Relaxed structures from a DFT study of the aqueous cleavage of the Si-H bond of Si-H on the dimer of a nine-atom cage cut from Si(100) and capped with H (a cluster model of silicon) by HF2⁻; 3 further explicit waters

They can include metastable forms and fragments. Learned potentials proposed many of the starting structures.

The reactants' complex (2 F, 21 H, 3 O and 9 Si atoms, charge -1, singlet), relaxed in B3LYP-D4 in a continuum of water:
35
pbc="F F F"
Si 1.497 0.106 0.323
Si 0.233 1.769 1.405
Si 0.608 3.814 0.311
Si -0.307 3.367 -1.81
Si 1.332 2.101 -2.927
Si 0.993 -0.018 -1.972
Si -1.324 -0.206 -2.296
Si -2.073 1.834 -1.394
H -3.389 2.279 -1.928
Si -2.053 1.513 0.936
F 1.913 -2.916 3.433
F 2.263 -4.032 1.47
O -0.519 -1.657 3.453
O 0.371 -3.689 -0.343
O -1.71 -2.687 1.133
H 1.263 -1.21 0.965
H 2.943 0.434 0.475
H 0.55 1.805 2.86
H 2.045 4.192 0.228
H -0.125 4.91 1.006
H -0.734 4.585 -2.55
H 2.701 2.643 -2.705
H 1.081 2.049 -4.394
H 1.783 -1.1 -2.623
H -1.62 -0.303 -3.753
H -1.942 -1.375 -1.616
H -2.614 0.19 1.321
H -2.828 2.572 1.642
H 2.088 -3.459 2.473
H 0.362 -2.089 3.456
H -0.948 -1.988 2.633
H 0.163 -4.567 -0.696
H 1.096 -3.84 0.316
H -2.12 -1.986 0.605
H -0.979 -3.04 0.566

The products' complex (2 F, 21 H, 3 O and 9 Si atoms, charge -1, singlet), relaxed in B3LYP-D4 in a continuum of water:
35
pbc="F F F"
Si -3.112 -2.43 0.68
Si -1.138 -3.505 0.006
Si 0.601 -2.876 1.449
Si 0.799 -0.596 0.922
Si -1.002 0.393 2.072
Si -2.808 -0.101 0.658
Si -2.002 0.554 -1.46
Si 0.245 -0.174 -1.362
H 3.837 -1.623 -0.964
Si -0.311 -2.496 -1.949
F 1.339 -0.133 -2.633
F 0.796 1.562 -1.082
O 2.57 4.664 0.724
O 0.006 3.858 0.115
O 3.416 2.391 -0.729
H -3.52 -2.872 2.045
H -4.225 -2.794 -0.245
H -1.355 -4.982 -0.041
H 1.835 -3.643 1.11
H 0.325 -3.097 2.897
H 2.098 -0.002 1.351
H -0.836 1.87 2.197
H -1.191 -0.146 3.45
H -4.075 0.585 1.046
H -2.794 -0.113 -2.534
H -2.2 2.024 -1.62
H -1.28 -2.682 -3.078
H 0.885 -3.315 -2.336
H 2.736 5.503 0.269
H 0.207 2.993 -0.306
H -0.498 3.632 0.912
H 1.621 4.456 0.538
H 3.277 -2.138 -0.981
H 3.227 3.212 -0.223
H 2.527 2.021 -0.899

An intermediate (2 F, 21 H, 3 O and 9 Si atoms, charge -1, singlet), relaxed in B3LYP-D4 in a continuum of water:
35
pbc="F F F"
Si -1.387 -1.596 -3.505
Si -1.62 -2.589 -1.387
Si 0.496 -2.632 -0.372
Si 0.95 -0.339 -0.1
Si 1.602 0.386 -2.237
Si -0.481 0.561 -3.3
Si -1.594 1.714 -1.583
Si -1.191 0.479 0.521
H -1.4 1.71 1.35
Si -2.833 -1.126 0.008
F -0.91 -0.419 2.196
F 2.411 -2.132 3.816
O 1.053 -0.135 3.895
O 0.953 3.349 1.302
O 2.542 1.991 3.088
H -2.726 -1.52 -4.16
H -0.532 -2.455 -4.376
H -2.243 -3.939 -1.521
H 0.426 -3.335 0.941
H 1.51 -3.343 -1.204
H 2.008 -0.128 0.927
H 2.264 1.722 -2.198
H 2.559 -0.561 -2.877
H -0.396 1.201 -4.647
H -3.023 1.951 -1.976
H -0.982 3.087 -1.585
H -3.999 -0.566 -0.734
H -3.382 -1.89 1.166
H 1.84 -1.286 3.836
H 0.307 -0.218 3.243
H 1.591 0.644 3.595
H 0.842 4.29 1.508
H 0.057 2.976 1.362
H 1.997 2.497 2.437
H 3.291 1.653 2.573
